Relaxed structures: CaIr2SiGe

In CaIr2SiGe, every Ge atom was replaced by Sn or Pb. Each began in the structure of CaIr2SiGe, and the atoms and the lattice relaxed within its symmetry.

CaIr2SiGe (I4mm), relaxed in N12 (VASP):
{"group": "I4mm", "cell": {"a": 4.086, "c": 10.046}, "sites": [["Ca", "2a", 0, 0, 0.0006], ["Ge", "2a", 0, 0, 0.6186], ["Ir", "4b", 0, 0.5, 0.2561], ["Si", "2a", 0, 0, 0.3727]]}

CaIr2SiGe (I4mm), relaxed in HSE12s (our DFT code):
{"group": "I4mm", "cell": {"a": 4.104, "c": 10.146}, "sites": [["Ca", "2a", 0, 0, 0.0003], ["Ge", "2a", 0, 0, 0.6224], ["Ir", "4b", 0, 0.5, 0.2559], ["Si", "2a", 0, 0, 0.3695]]}

CaIr2SiSn (I4mm), relaxed in PBEsol (our DFT code):
{"group": "I4mm", "cell": {"a": 4.171, "c": 10.762}, "sites": [["Ca", "2a", 0, 0, 0.9884], ["Ir", "4b", 0, 0.5, 0.2661], ["Si", "2a", 0, 0, 0.3664], ["Sn", "2a", 0, 0, 0.6169]]}

CaIr2SiSn (I4mm), relaxed in vdW-DF-cx (VASP):
{"group": "I4mm", "cell": {"a": 4.188, "c": 10.754}, "sites": [["Ca", "2a", 0, 0, 0.9891], ["Ir", "4b", 0, 0.5, 0.2658], ["Si", "2a", 0, 0, 0.3667], ["Sn", "2a", 0, 0, 0.6166]]}

CaIr2SiSn (I4mm), relaxed in LAK (VASP):
{"group": "I4mm", "cell": {"a": 4.237, "c": 10.865}, "sites": [["Ca", "2a", 0, 0, 0.9855], ["Ir", "4b", 0, 0.5, 0.2672], ["Si", "2a", 0, 0, 0.3645], ["Sn", "2a", 0, 0, 0.6195]]}

CaIr2SiSn (I4mm), relaxed in HSE06 (our DFT code):
{"group": "I4mm", "cell": {"a": 4.188, "c": 10.776}, "sites": [["Ca", "2a", 0, 0, 0.9886], ["Ir", "4b", 0, 0.5, 0.2661], ["Si", "2a", 0, 0, 0.3644], ["Sn", "2a", 0, 0, 0.6188]]}

CaIr2SiPb (I4mm), relaxed in PBEsol (our DFT code):
{"group": "I4mm", "cell": {"a": 4.177, "c": 11.169}, "sites": [["Ca", "2a", 0, 0, 0.9807], ["Ir", "4b", 0, 0.5, 0.2718], ["Pb", "2a", 0, 0, 0.6152], ["Si", "2a", 0, 0, 0.3644]]}

CaIr2SiPb (I4mm), relaxed in N12 (VASP):
{"group": "I4mm", "cell": {"a": 4.171, "c": 11.135}, "sites": [["Ca", "2a", 0, 0, 0.9802], ["Ir", "4b", 0, 0.5, 0.2728], ["Pb", "2a", 0, 0, 0.6136], ["Si", "2a", 0, 0, 0.3646]]}

CaIr2SiPb (I4mm), relaxed in vdW-DF-cx (VASP):
{"group": "I4mm", "cell": {"a": 4.194, "c": 11.161}, "sites": [["Ca", "2a", 0, 0, 0.9817], ["Ir", "4b", 0, 0.5, 0.2715], ["Pb", "2a", 0, 0, 0.6147], ["Si", "2a", 0, 0, 0.3647]]}

CaIr2SiPb (I4mm), relaxed in LAK (VASP):
{"group": "I4mm", "cell": {"a": 4.247, "c": 11.477}, "sites": [["Ca", "2a", 0, 0, 0.9745], ["Ir", "4b", 0, 0.5, 0.2748], ["Pb", "2a", 0, 0, 0.6188], ["Si", "2a", 0, 0, 0.3611]]}

CaIr2SiPb (I4mm), relaxed in HSE12s (our DFT code):
{"group": "I4mm", "cell": {"a": 4.193, "c": 11.132}, "sites": [["Ca", "2a", 0, 0, 0.9814], ["Ir", "4b", 0, 0.5, 0.2719], ["Pb", "2a", 0, 0, 0.6173], ["Si", "2a", 0, 0, 0.3616]]}

CaIr2SiPb (I4mm), relaxed in HSE06 (our DFT code):
{"group": "I4mm", "cell": {"a": 4.197, "c": 11.16}, "sites": [["Ca", "2a", 0, 0, 0.9815], ["Ir", "4b", 0, 0.5, 0.2718], ["Pb", "2a", 0, 0, 0.6169], ["Si", "2a", 0, 0, 0.3621]]}

CaIr2SiPb (I4mm), held on the lattice of CaIr2SiGe, relaxed in r2SCAN (our DFT code):
{"group": "I4mm", "cell": {"a": 4.12, "c": 10.172}, "sites": [["Ca", "2a", 0, 0, 0.9943], ["Ir", "4b", 0, 0.5, 0.2688], ["Pb", "2a", 0, 0, 0.6081], ["Si", "2a", 0, 0, 0.364]]}

CaIr2SiPb (I4mm), held on the lattice of CaIr2SiGe, relaxed in PBEsol (our DFT code):
{"group": "I4mm", "cell": {"a": 4.098, "c": 10.132}, "sites": [["Ca", "2a", 0, 0, 0.9944], ["Ir", "4b", 0, 0.5, 0.2687], ["Pb", "2a", 0, 0, 0.6074], ["Si", "2a", 0, 0, 0.3649]]}

CaIr2SiPb (I4mm), held on the lattice of CaIr2SiGe, relaxed in vdW-DF-cx (VASP):
{"group": "I4mm", "cell": {"a": 4.114, "c": 10.134}, "sites": [["Ca", "2a", 0, 0, 0.9949], ["Ir", "4b", 0, 0.5, 0.2685], ["Pb", "2a", 0, 0, 0.6072], ["Si", "2a", 0, 0, 0.365]]}

CaIr2SiPb (I4mm), held on the lattice of CaIr2SiGe, relaxed in LAK (VASP):
{"group": "I4mm", "cell": {"a": 4.158, "c": 10.179}, "sites": [["Ca", "2a", 0, 0, 0.9943], ["Ir", "4b", 0, 0.5, 0.2696], ["Pb", "2a", 0, 0, 0.6088], ["Si", "2a", 0, 0, 0.3617]]}

CaIr2SiPb (I4mm), held on the lattice of CaIr2SiGe, relaxed in HSE06 (our DFT code):
{"group": "I4mm", "cell": {"a": 4.11, "c": 10.173}, "sites": [["Ca", "2a", 0, 0, 0.9939], ["Ir", "4b", 0, 0.5, 0.2687], ["Pb", "2a", 0, 0, 0.6087], ["Si", "2a", 0, 0, 0.364]]}
